Relaxed structures from a DFT study of these cases:
- atomic C on the Si-terminated TaSi2(10-12) surface; 1.0 C atoms/nm²
- subsurface interstitial C under the Si-terminated TaSi2(10-12) surface; 1.0 C atoms/nm²
- inward diffusion of C at the Si-terminated TaSi2(10-12) surface; 1.0 C atoms/nm²
- outward diffusion of C at the Si-terminated TaSi2(10-12) surface; 1.0 C atoms/nm²
- the transition state for diffusion of C into the Si-terminated TaSi2(10-12) surface; 1.0 C atoms/nm²

They can include metastable forms, forms that only their symmetry keeps from distorting, and reference structures, such as a clean host or a free molecule. Many lattices were held, and may come from another functional. Learned potentials proposed many of the starting structures, and made any amorphous part.

A slab (1 C, 52 Si and 24 Ta atoms), relaxed in rev-vdW-DF2 with the first 24 atoms held:
77
Lattice="9.6002 0 0 0 10.607 0 0 0 23.9" pbc="T T F"
Si 1.147 6.573 5.538
Si 5.947 6.573 5.538
Si 3.547 10.157 5.5
Si 8.347 10.157 5.5
Si 2.4 2.47 5.988
Si 7.2 2.47 5.988
Si 3.654 5.536 6.361
Si 8.454 5.536 6.361
Ta 1.2 9.047 6.38
Ta 6 9.047 6.38
Ta 0 1.433 6.81
Ta 4.8 1.433 6.81
Ta 1.2 4.425 7.24
Ta 6 4.425 7.24
Si 3.654 7.937 7.259
Si 8.454 7.937 7.259
Si 2.4 0.395 7.632
Si 7.2 0.395 7.632
Si 3.547 3.315 8.12
Si 8.347 3.315 8.12
Si 1.147 6.899 8.082
Si 5.947 6.899 8.082
Si 0 9.819 8.569
Si 4.8 9.819 8.569
Si 1.252 2.267 8.93
Si 6.054 2.269 8.934
Ta 3.588 5.791 8.976
Ta 8.385 5.792 8.979
Ta 2.394 8.771 9.405
Ta 7.189 8.77 9.413
Ta 3.598 1.157 9.841
Ta 8.401 1.167 9.823
Si 1.24 4.679 9.824
Si 6.042 4.672 9.827
Si 4.793 7.751 10.221
Si 9.595 7.753 10.21
Si 1.143 0.056 10.716
Si 5.941 0.057 10.706
Si 3.543 3.649 10.697
Si 8.346 3.659 10.692
Si 2.386 6.567 11.154
Si 7.172 6.575 11.153
Ta 1.197 2.55 11.537
Si 8.453 9.639 11.545
Ta 6.002 2.544 11.565
Si 3.635 9.617 11.575
Ta 4.805 5.55 11.978
Ta 0.006 5.571 11.971
Si 3.639 1.432 12.438
Si 8.478 1.43 12.419
Ta 1.178 8.521 12.392
Ta 5.994 8.516 12.418
Si 2.38 4.538 12.779
Si 7.183 4.529 12.791
Si 1.145 0.365 13.317
Si 5.986 0.381 13.256
Si 3.539 7.423 13.28
Si 8.333 7.43 13.258
Si 0.003 3.313 13.795
Si 4.817 3.301 13.81
Ta 8.395 9.876 14.127
Ta 3.581 9.948 14.193
Si 1.193 6.429 14.305
Si 5.986 6.419 14.298
Ta 7.238 2.33 14.475
Ta 2.387 2.286 14.555
Ta 3.599 5.258 14.91
Ta 8.401 5.268 14.921
Si 1.18 8.834 15.029
Si 6.001 8.972 15.113
Si 0.014 1.323 15.324
C 3.658 1.022 15.512
Si 5.471 0.823 15.63
Si 1.168 4.379 15.734
Si 5.983 4.358 15.723
Si 3.914 7.69 15.695
Si 8.525 7.703 15.665

A slab (1 C, 52 Si and 24 Ta atoms), relaxed in rev-vdW-DF2 with the first 24 atoms held:
77
Lattice="9.6002 0 0 0 10.607 0 0 0 23.9" pbc="T T F"
Si 1.147 6.573 5.538
Si 5.947 6.573 5.538
Si 3.547 10.157 5.5
Si 8.347 10.157 5.5
Si 2.4 2.47 5.988
Si 7.2 2.47 5.988
Si 3.654 5.536 6.361
Si 8.454 5.536 6.361
Ta 1.2 9.047 6.38
Ta 6 9.047 6.38
Ta 0 1.433 6.81
Ta 4.8 1.433 6.81
Ta 1.2 4.425 7.24
Ta 6 4.425 7.24
Si 3.654 7.937 7.259
Si 8.454 7.937 7.259
Si 2.4 0.395 7.632
Si 7.2 0.395 7.632
Si 3.547 3.315 8.12
Si 8.347 3.315 8.12
Si 1.147 6.899 8.082
Si 5.947 6.899 8.082
Si 0 9.819 8.569
Si 4.8 9.819 8.569
Si 1.254 2.264 8.928
Si 6.056 2.266 8.925
Ta 3.589 5.786 8.985
Ta 8.389 5.786 8.977
Ta 2.391 8.767 9.413
Ta 7.19 8.769 9.415
Ta 3.596 1.163 9.83
Ta 8.398 1.163 9.828
Si 1.244 4.666 9.826
Si 6.044 4.672 9.827
Si 4.791 7.749 10.216
Si 9.593 7.746 10.218
Si 1.136 0.055 10.715
Si 5.933 0.056 10.712
Si 3.555 3.649 10.7
Si 8.352 3.647 10.688
Si 2.375 6.566 11.158
Si 7.187 6.57 11.152
Ta 1.205 2.539 11.549
Ta 6 2.534 11.546
Si 8.457 9.637 11.547
Si 3.651 9.636 11.554
Ta 0.005 5.553 11.972
Ta 4.814 5.563 11.971
Si 3.638 1.442 12.438
Si 8.464 1.437 12.427
Ta 1.178 8.515 12.413
Ta 5.975 8.517 12.406
Si 2.392 4.517 12.795
Si 7.188 4.504 12.778
Si 1.17 0.363 13.326
Si 5.967 0.359 13.313
Si 3.522 7.425 13.288
Si 8.323 7.409 13.274
Si 4.819 3.269 13.767
Si 9.595 3.262 13.821
Ta 3.568 9.877 14.131
Ta 8.358 9.875 14.117
Si 1.19 6.42 14.26
Si 6.008 6.461 14.295
Ta 7.195 2.297 14.499
Ta 2.397 2.34 14.61
Ta 8.391 5.268 14.916
Ta 3.606 5.217 14.966
Si 1.19 8.916 15.067
Si 6 8.956 15.055
Si 4.895 1.197 15.348
Si 0.073 1.18 15.362
Si 6.041 4.376 15.667
Si 3.931 7.694 15.688
Si 8.702 7.702 15.675
Si 0.976 4.439 15.924
C 2.641 3.773 16.1

A slab (1 C, 52 Si and 24 Ta atoms), relaxed in rev-vdW-DF2 with the first 24 atoms held:
77
Lattice="9.6002 0 0 0 10.607 0 0 0 23.9" pbc="T T F"
Si 1.147 6.573 5.538
Si 5.947 6.573 5.538
Si 3.547 10.157 5.5
Si 8.347 10.157 5.5
Si 2.4 2.47 5.988
Si 7.2 2.47 5.988
Si 3.654 5.536 6.361
Si 8.454 5.536 6.361
Ta 1.2 9.047 6.38
Ta 6 9.047 6.38
Ta 0 1.433 6.81
Ta 4.8 1.433 6.81
Ta 1.2 4.425 7.24
Ta 6 4.425 7.24
Si 3.654 7.937 7.259
Si 8.454 7.937 7.259
Si 2.4 0.395 7.632
Si 7.2 0.395 7.632
Si 3.547 3.315 8.12
Si 8.347 3.315 8.12
Si 1.147 6.899 8.082
Si 5.947 6.899 8.082
Si 0 9.819 8.569
Si 4.8 9.819 8.569
Si 1.255 2.256 8.933
Si 6.051 2.261 8.935
Ta 3.59 5.787 8.985
Ta 8.389 5.787 8.962
Ta 2.387 8.776 9.418
Ta 7.192 8.773 9.422
Ta 3.588 1.16 9.836
Ta 8.392 1.151 9.832
Si 1.254 4.656 9.797
Si 6.042 4.678 9.821
Si 0 7.753 10.233
Si 4.784 7.763 10.213
Si 1.128 0.044 10.744
Si 5.934 0.068 10.721
Si 8.324 3.624 10.666
Si 3.559 3.653 10.704
Si 7.173 6.58 11.138
Si 2.365 6.577 11.159
Ta 1.205 2.548 11.556
Ta 6.004 2.55 11.562
Si 3.633 9.646 11.576
Si 8.44 9.641 11.575
Ta 9.574 5.53 11.898
Ta 4.81 5.587 11.962
Si 3.673 1.453 12.437
Si 8.467 1.458 12.433
Ta 5.954 8.529 12.408
Ta 1.149 8.484 12.524
Si 2.41 4.529 12.794
Si 7.174 4.54 12.787
Si 1.176 0.403 13.339
Si 5.969 0.385 13.336
Si 3.522 7.42 13.297
Si 8.25 7.506 13.298
C 0.369 6.607 13.615
Si 0.003 3.315 13.788
Si 4.805 3.297 13.819
Ta 3.577 9.892 14.171
Ta 8.385 9.938 14.176
Si 5.981 6.47 14.286
Ta 2.405 2.338 14.516
Ta 7.203 2.34 14.494
Ta 8.465 5.358 14.86
Ta 3.626 5.285 14.961
Si 1.401 6.759 15.143
Si 5.994 8.976 15.057
Si 1.18 9.198 15.208
Si 0.066 1.345 15.374
Si 4.897 1.282 15.365
Si 1.208 4.336 15.718
Si 6.023 4.399 15.694
Si 4.002 7.713 15.717
Si 8.208 7.818 15.74

A slab (1 C, 52 Si and 24 Ta atoms), relaxed in rev-vdW-DF2 with the first 24 atoms held:
77
Lattice="9.6002 0 0 0 10.607 0 0 0 23.9" pbc="T T F"
Si 1.147 6.573 5.538
Si 5.947 6.573 5.538
Si 3.547 10.157 5.5
Si 8.347 10.157 5.5
Si 2.4 2.47 5.988
Si 7.2 2.47 5.988
Si 3.654 5.536 6.361
Si 8.454 5.536 6.361
Ta 1.2 9.047 6.38
Ta 6 9.047 6.38
Ta 0 1.433 6.81
Ta 4.8 1.433 6.81
Ta 1.2 4.425 7.24
Ta 6 4.425 7.24
Si 3.654 7.937 7.259
Si 8.454 7.937 7.259
Si 2.4 0.395 7.632
Si 7.2 0.395 7.632
Si 3.547 3.315 8.12
Si 8.347 3.315 8.12
Si 1.147 6.899 8.082
Si 5.947 6.899 8.082
Si 0 9.819 8.569
Si 4.8 9.819 8.569
Si 1.255 2.266 8.917
Si 6.051 2.263 8.936
Ta 3.589 5.789 8.978
Ta 8.385 5.788 8.978
Ta 2.394 8.762 9.416
Ta 7.192 8.768 9.42
Ta 3.587 1.157 9.839
Ta 8.402 1.156 9.838
Si 1.242 4.678 9.814
Si 6.042 4.672 9.826
Si 4.787 7.76 10.222
Si 9.592 7.755 10.227
Si 1.142 0.042 10.728
Si 5.929 0.052 10.735
Si 3.561 3.651 10.678
Si 8.335 3.652 10.68
Si 2.373 6.582 11.146
Si 7.181 6.575 11.162
Ta 1.2 2.556 11.526
Ta 5.999 2.538 11.559
Si 3.629 9.636 11.576
Si 8.446 9.638 11.568
Ta 4.796 5.571 11.968
Ta 9.594 5.557 11.955
Si 3.659 1.439 12.43
Si 8.445 1.436 12.428
Ta 5.976 8.511 12.425
Ta 1.173 8.509 12.459
Si 2.404 4.511 12.759
Si 7.172 4.519 12.787
Si 1.08 0.601 13.304
Si 3.523 7.399 13.303
Si 8.343 7.403 13.299
Si 5.971 0.331 13.366
Si 9.589 3.328 13.74
Si 4.811 3.258 13.81
Ta 8.477 9.864 14.147
Si 1.17 6.29 14.236
Ta 3.482 9.868 14.154
Si 5.958 6.398 14.294
C 1.192 9.695 14.327
Ta 7.197 2.29 14.506
Ta 2.412 2.365 14.51
Ta 3.591 5.211 14.922
Ta 8.364 5.217 14.946
Si 5.949 8.844 15.072
Si 4.822 1.245 15.352
Si 0.005 1.571 15.453
Si 1.164 8.355 15.534
Si 1.124 4.307 15.746
Si 5.946 4.321 15.726
Si 3.816 7.629 15.752
Si 8.343 7.636 15.754

A slab (1 C, 52 Si and 24 Ta atoms), relaxed in rev-vdW-DF2 with the first 24 atoms held:
77
Lattice="9.6002 0 0 0 10.607 0 0 0 23.9" pbc="T T F"
Si 1.147 6.573 5.538
Si 5.947 6.573 5.538
Si 3.547 10.157 5.5
Si 8.347 10.157 5.5
Si 2.4 2.47 5.988
Si 7.2 2.47 5.988
Si 3.654 5.536 6.361
Si 8.454 5.536 6.361
Ta 1.2 9.047 6.38
Ta 6 9.047 6.38
Ta 0 1.433 6.81
Ta 4.8 1.433 6.81
Ta 1.2 4.425 7.24
Ta 6 4.425 7.24
Si 3.654 7.937 7.259
Si 8.454 7.937 7.259
Si 2.4 0.395 7.632
Si 7.2 0.395 7.632
Si 3.547 3.315 8.12
Si 8.347 3.315 8.12
Si 1.147 6.899 8.082
Si 5.947 6.899 8.082
Si 0 9.819 8.569
Si 4.8 9.819 8.569
Si 1.254 2.267 8.931
Si 6.047 2.258 8.939
Ta 3.588 5.787 8.98
Ta 8.396 5.789 8.979
Ta 2.386 8.771 9.415
Ta 7.191 8.772 9.416
Ta 3.596 1.16 9.825
Ta 8.394 1.156 9.838
Si 1.246 4.676 9.826
Si 6.045 4.659 9.814
Si 0 7.761 10.236
Si 4.785 7.754 10.204
Si 1.142 0.058 10.703
Si 5.937 0.063 10.733
Si 3.544 3.638 10.679
Si 8.341 3.651 10.691
Si 2.369 6.589 11.149
Si 7.159 6.559 11.131
Si 3.652 9.649 11.548
Ta 1.191 2.548 11.565
Ta 6.006 2.545 11.573
Si 8.441 9.659 11.565
Ta 4.781 5.556 11.927
Ta 0.005 5.55 11.98
Si 3.684 1.44 12.429
Si 8.456 1.454 12.439
Ta 5.967 8.504 12.393
Ta 1.199 8.545 12.471
Si 2.409 4.493 12.783
Si 7.186 4.52 12.807
Si 8.357 7.448 13.138
Si 1.154 0.43 13.251
Si 3.52 7.417 13.291
Si 5.992 0.314 13.394
Si 4.81 3.259 13.843
Si 9.581 3.321 13.821
Ta 3.576 9.883 14.119
Si 1.278 6.392 14.214
Si 5.905 6.353 14.165
Ta 8.389 9.784 14.182
Ta 2.391 2.302 14.492
Ta 7.207 2.287 14.511
Ta 3.611 5.245 14.929
Ta 8.39 5.42 14.923
C 8.041 7.638 15.069
Si 6.221 8.638 15.093
Si 1.265 9.381 15.175
Si 0.076 1.238 15.372
Si 4.85 1.265 15.363
Si 1.194 4.357 15.691
Si 6.011 4.369 15.72
Si 4.029 7.706 15.682
Si 0.025 7.492 16.111

A slab (1 C, 52 Si and 24 Ta atoms), relaxed in rev-vdW-DF2 with the first 24 atoms held:
77
Lattice="9.6002 0 0 0 10.607 0 0 0 23.9" pbc="T T F"
Si 1.147 6.573 5.538
Si 5.947 6.573 5.538
Si 3.547 10.157 5.5
Si 8.347 10.157 5.5
Si 2.4 2.47 5.988
Si 7.2 2.47 5.988
Si 3.654 5.536 6.361
Si 8.454 5.536 6.361
Ta 1.2 9.047 6.38
Ta 6 9.047 6.38
Ta 0 1.433 6.81
Ta 4.8 1.433 6.81
Ta 1.2 4.425 7.24
Ta 6 4.425 7.24
Si 3.654 7.937 7.259
Si 8.454 7.937 7.259
Si 2.4 0.395 7.632
Si 7.2 0.395 7.632
Si 3.547 3.315 8.12
Si 8.347 3.315 8.12
Si 1.147 6.899 8.082
Si 5.947 6.899 8.082
Si 0 9.819 8.569
Si 4.8 9.819 8.569
Si 1.252 2.262 8.936
Si 6.049 2.257 8.931
Ta 3.594 5.79 8.984
Ta 8.392 5.784 8.984
Ta 2.393 8.766 9.418
Ta 7.187 8.772 9.413
Ta 3.594 1.16 9.831
Ta 8.388 1.16 9.835
Si 1.254 4.668 9.815
Si 6.03 4.651 9.82
Si -0.001 7.763 10.181
Si 4.802 7.765 10.245
Si 5.934 0.05 10.716
Si 1.143 0.066 10.716
Si 3.538 3.649 10.702
Si 8.327 3.643 10.682
Si 7.135 6.58 11.108
Si 2.384 6.563 11.162
Si 8.44 9.678 11.542
Ta 1.181 2.548 11.572
Ta 5.982 2.546 11.567
Si 3.662 9.642 11.551
Ta 0.025 5.493 11.964
Ta 4.805 5.578 11.964
Si 3.634 1.448 12.434
Si 8.449 1.445 12.448
Ta 1.196 8.536 12.388
Ta 5.997 8.533 12.486
Si 2.396 4.512 12.811
Si 7.166 4.496 12.784
Si 8.491 7.475 12.922
Si 5.899 0.416 13.284
Si 3.52 7.425 13.295
Si 1.094 0.366 13.363
Si 4.775 3.306 13.816
Si 9.574 3.277 13.83
Ta 3.499 9.901 14.129
Ta 8.275 9.797 14.176
Si 5.9 6.339 14.28
Si 1.17 6.458 14.347
Ta 2.365 2.297 14.503
Ta 7.172 2.301 14.507
C 7.445 7.484 14.451
Ta 8.362 5.327 14.852
Ta 3.588 5.284 14.961
Si 1.147 8.891 15.033
Si 4.8 1.293 15.417
Si 9.586 1.266 15.377
Si 5.833 9.595 15.378
Si 5.979 4.319 15.743
Si 1.148 4.365 15.714
Si 4.014 7.757 15.666
Si 8.691 7.717 15.985

A slab (1 C, 52 Si and 24 Ta atoms), relaxed in rev-vdW-DF2 with the first 24 atoms held:
77
Lattice="9.6002 0 0 0 10.607 0 0 0 23.9" pbc="T T F"
Si 1.147 6.573 5.538
Si 5.947 6.573 5.538
Si 3.547 10.157 5.5
Si 8.347 10.157 5.5
Si 2.4 2.47 5.988
Si 7.2 2.47 5.988
Si 3.654 5.536 6.361
Si 8.454 5.536 6.361
Ta 1.2 9.047 6.38
Ta 6 9.047 6.38
Ta 0 1.433 6.81
Ta 4.8 1.433 6.81
Ta 1.2 4.425 7.24
Ta 6 4.425 7.24
Si 3.654 7.937 7.259
Si 8.454 7.937 7.259
Si 2.4 0.395 7.632
Si 7.2 0.395 7.632
Si 3.547 3.315 8.12
Si 8.347 3.315 8.12
Si 1.147 6.899 8.082
Si 5.947 6.899 8.082
Si 0 9.819 8.569
Si 4.8 9.819 8.569
Si 1.262 2.284 8.933
Si 6.046 2.268 8.93
Ta 3.591 5.792 8.984
Ta 8.399 5.79 8.976
Ta 2.39 8.778 9.433
Ta 7.182 8.767 9.389
Ta 3.596 1.161 9.846
Ta 8.385 1.166 9.818
Si 1.254 4.673 9.831
Si 6.061 4.675 9.825
Si 0.004 7.778 10.229
Si 4.787 7.764 10.22
Si 1.149 0.089 10.661
Si 5.931 0.058 10.72
Si 3.569 3.654 10.693
Si 8.365 3.654 10.685
Si 2.385 6.599 11.165
Si 7.205 6.569 11.154
Ta 6.009 2.541 11.548
Si 8.364 9.623 11.506
Ta 1.244 2.499 11.593
Si 3.654 9.645 11.603
Ta 0.024 5.573 11.968
Ta 4.823 5.575 11.973
Si 8.536 1.428 12.409
Ta 5.994 8.514 12.397
Si 3.677 1.429 12.476
Ta 1.179 8.602 12.45
C 0.63 0.273 12.586
Si 2.428 4.523 12.767
Si 7.213 4.515 12.782
Si 6.042 0.362 13.342
Si 3.551 7.418 13.288
Si 8.361 7.422 13.273
Si 0.082 3.307 13.787
Si 4.874 3.288 13.818
Ta 8.492 9.883 14.074
Si 1.243 6.354 14.239
Ta 3.743 9.846 14.221
Si 1.367 0.163 14.286
Si 6.024 6.425 14.301
Ta 7.278 2.315 14.474
Ta 2.496 2.397 14.581
Ta 3.646 5.243 14.918
Ta 8.441 5.254 14.914
Si 6.088 8.864 15.03
Si 1.22 8.594 15.19
Si 4.982 1.3 15.368
Si 9.568 1.602 15.573
Si 6.031 4.363 15.717
Si 3.795 7.656 15.73
Si 8.483 7.698 15.704
Si 1.198 4.365 15.764

A slab (1 C, 52 Si and 24 Ta atoms), relaxed in rev-vdW-DF2 with the first 24 atoms held:
77
Lattice="9.6002 0 0 0 10.607 0 0 0 23.9" pbc="T T F"
Si 1.147 6.573 5.538
Si 5.947 6.573 5.538
Si 3.547 10.157 5.5
Si 8.347 10.157 5.5
Si 2.4 2.47 5.988
Si 7.2 2.47 5.988
Si 3.654 5.536 6.361
Si 8.454 5.536 6.361
Ta 1.2 9.047 6.38
Ta 6 9.047 6.38
Ta 0 1.433 6.81
Ta 4.8 1.433 6.81
Ta 1.2 4.425 7.24
Ta 6 4.425 7.24
Si 3.654 7.937 7.259
Si 8.454 7.937 7.259
Si 2.4 0.395 7.632
Si 7.2 0.395 7.632
Si 3.547 3.315 8.12
Si 8.347 3.315 8.12
Si 1.147 6.899 8.082
Si 5.947 6.899 8.082
Si 0 9.819 8.569
Si 4.8 9.819 8.569
Si 1.242 2.205 8.925
Si 6.017 2.262 8.951
Ta 3.593 5.826 9.011
Ta 8.441 5.756 9.068
Ta 2.387 8.797 9.419
Ta 7.186 8.789 9.426
Si 1.475 4.591 9.69
Ta 8.376 1.125 9.82
Ta 3.593 1.184 9.841
Si 6.009 4.739 9.846
Si 4.784 7.8 10.248
Si 9.589 7.814 10.27
Si 8.095 3.524 10.614
Si 1.123 0.097 10.75
Si 5.915 0.088 10.737
C 9.585 4.511 10.675
Si 3.555 3.679 10.763
Si 2.378 6.644 11.21
Si 7.177 6.619 11.229
Ta 1.132 2.656 11.539
Ta 5.961 2.596 11.606
Si 3.624 9.689 11.58
Si 8.425 9.685 11.591
Ta 4.786 5.631 12.014
Ta 9.592 5.754 12.271
Ta 5.949 8.58 12.445
Si 3.627 1.489 12.461
Si 8.436 1.512 12.456
Ta 1.142 8.598 12.488
Si 2.386 4.6 12.843
Si 7.13 4.591 12.862
Si 3.512 7.487 13.322
Si 5.928 0.428 13.377
Si 1.129 0.459 13.368
Si 8.242 7.569 13.402
Si 4.771 3.339 13.869
Si 9.573 3.356 13.883
Ta 3.539 9.952 14.163
Ta 8.351 9.99 14.183
Si 5.946 6.517 14.37
Ta 2.38 2.373 14.54
Ta 7.168 2.365 14.54
Si 1.214 6.612 14.542
Ta 3.586 5.336 14.983
Ta 8.387 5.368 14.991
Si 5.971 9.015 15.098
Si 1.167 9.069 15.131
Si 4.84 1.34 15.392
Si 0.042 1.361 15.401
Si 5.964 4.423 15.749
Si 3.874 7.777 15.729
Si 1.173 4.417 15.758
Si 8.655 7.808 15.788

A slab (1 C, 52 Si and 24 Ta atoms), relaxed in rev-vdW-DF2 with the first 24 atoms held:
77
Lattice="9.6002 0 0 0 10.607 0 0 0 23.9" pbc="T T F"
Si 1.147 6.573 5.538
Si 5.947 6.573 5.538
Si 3.547 10.157 5.5
Si 8.347 10.157 5.5
Si 2.4 2.47 5.988
Si 7.2 2.47 5.988
Si 3.654 5.536 6.361
Si 8.454 5.536 6.361
Ta 1.2 9.047 6.38
Ta 6 9.047 6.38
Ta 0 1.433 6.81
Ta 4.8 1.433 6.81
Ta 1.2 4.425 7.24
Ta 6 4.425 7.24
Si 3.654 7.937 7.259
Si 8.454 7.937 7.259
Si 2.4 0.395 7.632
Si 7.2 0.395 7.632
Si 3.547 3.315 8.12
Si 8.347 3.315 8.12
Si 1.147 6.899 8.082
Si 5.947 6.899 8.082
Si 0 9.819 8.569
Si 4.8 9.819 8.569
Si 1.259 2.264 8.944
Si 6.064 2.266 8.948
Ta 3.583 5.813 8.97
Ta 8.38 5.797 8.992
Ta 2.397 8.774 9.41
Ta 7.197 8.782 9.425
Ta 3.604 1.097 9.747
Ta 8.406 1.18 9.847
Si 1.205 4.695 9.832
Si 6.023 4.689 9.851
Si 4.802 7.771 10.247
Si 9.595 7.775 10.232
Si 1.143 0.067 10.746
Si 5.937 0.068 10.743
Si 8.344 3.67 10.723
Si 3.44 4.025 10.759
Si 2.385 6.633 11.173
Si 7.197 6.597 11.179
C 3.626 2.339 11.325
Ta 1.327 2.575 11.617
Ta 5.902 2.579 11.613
Si 3.65 9.643 11.581
Si 8.461 9.672 11.575
Ta 0.011 5.6 12.009
Ta 4.843 5.658 12.067
Ta 1.169 8.551 12.446
Si 8.504 1.483 12.467
Ta 5.982 8.541 12.453
Si 7.193 4.541 12.821
Si 3.773 1.414 12.85
Si 2.34 4.612 12.946
Si 8.333 7.447 13.309
Si 1.2 0.411 13.406
Si 6.017 0.383 13.376
Si 3.499 7.438 13.355
Si 0.025 3.312 13.854
Si 4.836 3.37 13.974
Ta 3.596 9.879 14.182
Ta 8.405 9.914 14.158
Si 1.184 6.483 14.368
Si 6.003 6.473 14.389
Ta 7.23 2.34 14.541
Ta 2.389 2.373 14.687
Ta 3.608 5.322 15.037
Ta 8.41 5.289 14.962
Si 1.206 8.944 15.09
Si 6.036 8.936 15.105
Si 0.043 1.319 15.41
Si 4.914 1.251 15.448
Si 8.666 7.728 15.715
Si 1.158 4.428 15.796
Si 6.014 4.408 15.819
Si 3.958 7.727 15.764

A slab (1 C, 52 Si and 24 Ta atoms), relaxed in rev-vdW-DF2 with the first 24 atoms held:
77
Lattice="9.6002 0 0 0 10.607 0 0 0 23.9" pbc="T T F"
Si 1.147 6.573 5.538
Si 5.947 6.573 5.538
Si 3.547 10.157 5.5
Si 8.347 10.157 5.5
Si 2.4 2.47 5.988
Si 7.2 2.47 5.988
Si 3.654 5.536 6.361
Si 8.454 5.536 6.361
Ta 1.2 9.047 6.38
Ta 6 9.047 6.38
Ta 0 1.433 6.81
Ta 4.8 1.433 6.81
Ta 1.2 4.425 7.24
Ta 6 4.425 7.24
Si 3.654 7.937 7.259
Si 8.454 7.937 7.259
Si 2.4 0.395 7.632
Si 7.2 0.395 7.632
Si 3.547 3.315 8.12
Si 8.347 3.315 8.12
Si 1.147 6.899 8.082
Si 5.947 6.899 8.082
Si 0 9.819 8.569
Si 4.8 9.819 8.569
Si 6.048 2.211 8.942
Si 1.271 2.265 8.927
Ta 3.584 5.8 8.984
Ta 8.394 5.77 9.004
Ta 2.39 8.779 9.415
Ta 7.185 8.783 9.409
Si 5.802 4.569 9.731
Ta 8.365 1.138 9.842
Ta 3.581 1.16 9.84
Si 1.275 4.7 9.826
Si 0.016 7.768 10.212
Si 4.789 7.769 10.222
Si 8.609 3.554 10.585
Si 1.129 0.066 10.731
Si 5.918 0.062 10.745
Si 3.534 3.65 10.735
C 7.224 4.854 11.092
Si 2.39 6.57 11.175
Si 7.316 6.823 11.172
Ta 1.218 2.55 11.587
Ta 6.002 2.574 11.566
Si 3.633 9.646 11.564
Si 8.453 9.648 11.569
Ta 4.82 5.581 12.005
Ta 9.599 5.588 11.979
Si 3.678 1.447 12.446
Ta 1.179 8.524 12.415
Ta 5.947 8.523 12.442
Si 8.471 1.447 12.456
Si 2.372 4.545 12.817
Si 6.979 4.504 13.073
Si 3.514 7.421 13.3
Si 8.348 7.422 13.338
Si 1.154 0.361 13.377
Si 5.954 0.378 13.35
Si 4.77 3.257 13.877
Si 9.587 3.277 13.852
Ta 3.573 9.885 14.137
Ta 8.364 9.882 14.144
Si 1.193 6.447 14.314
Si 5.96 6.475 14.376
Ta 2.385 2.304 14.506
Ta 7.19 2.292 14.522
Ta 3.592 5.271 14.946
Ta 8.413 5.285 14.945
Si 1.205 8.919 15.062
Si 5.987 8.959 15.089
Si 4.873 1.232 15.389
Si 0.059 1.269 15.383
Si 1.188 4.377 15.726
Si 3.878 7.71 15.709
Si 8.714 7.714 15.727
Si 5.973 4.361 15.762

A slab (1 C, 52 Si and 24 Ta atoms), relaxed in rev-vdW-DF2 with the first 24 atoms held:
77
Lattice="9.6002 0 0 0 10.607 0 0 0 23.9" pbc="T T F"
Si 1.147 6.573 5.538
Si 5.947 6.573 5.538
Si 3.547 10.157 5.5
Si 8.347 10.157 5.5
Si 2.4 2.47 5.988
Si 7.2 2.47 5.988
Si 3.654 5.536 6.361
Si 8.454 5.536 6.361
Ta 1.2 9.047 6.38
Ta 6 9.047 6.38
Ta 0 1.433 6.81
Ta 4.8 1.433 6.81
Ta 1.2 4.425 7.24
Ta 6 4.425 7.24
Si 3.654 7.937 7.259
Si 8.454 7.937 7.259
Si 2.4 0.395 7.632
Si 7.2 0.395 7.632
Si 3.547 3.315 8.12
Si 8.347 3.315 8.12
Si 1.147 6.899 8.082
Si 5.947 6.899 8.082
Si 0 9.819 8.569
Si 4.8 9.819 8.569
Si 1.257 2.263 8.901
Si 6.063 2.266 8.926
Ta 3.583 5.795 8.995
Ta 8.393 5.79 8.979
Ta 2.391 8.768 9.421
Ta 7.194 8.767 9.425
Ta 3.594 1.149 9.829
Ta 8.396 1.16 9.823
Si 1.231 4.668 9.83
Si 6.056 4.684 9.827
Si 0.004 7.745 10.246
Si 4.796 7.764 10.226
Si 3.602 3.63 10.623
Si 1.135 0.04 10.719
Si 5.93 0.061 10.719
Si 8.352 3.664 10.695
Si 2.37 6.588 11.179
Si 7.203 6.576 11.161
Ta 1.206 2.515 11.484
Ta 6.001 2.551 11.562
Si 3.65 9.64 11.571
Si 8.459 9.622 11.569
Ta 4.795 5.588 11.97
Ta 0.031 5.535 12.068
Si 8.404 1.397 12.393
Si 3.659 1.451 12.449
Ta 5.991 8.527 12.416
Ta 1.184 8.531 12.467
Si 2.448 4.484 12.651
Si 7.153 4.53 12.8
Si 1.18 0.43 13.302
Si 5.946 0.381 13.34
Si 3.53 7.432 13.314
Si 8.35 7.455 13.316
Si 9.515 3.19 13.659
Si 4.791 3.298 13.826
C 1.114 4.718 14.146
Ta 3.566 9.899 14.16
Ta 8.379 9.928 14.156
Si 6.003 6.458 14.29
Ta 2.321 2.471 14.438
Ta 7.179 2.334 14.488
Si 1.263 6.728 14.558
Ta 3.565 5.29 14.943
Ta 8.465 5.282 14.894
Si 6.03 9.01 15.077
Si 1.156 9.254 15.166
Si 4.852 1.263 15.367
Si 0.1 1.351 15.385
Si 5.996 4.418 15.701
Si 4.088 7.7 15.721
Si 8.731 7.707 15.73
Si 1.256 4.623 16.12
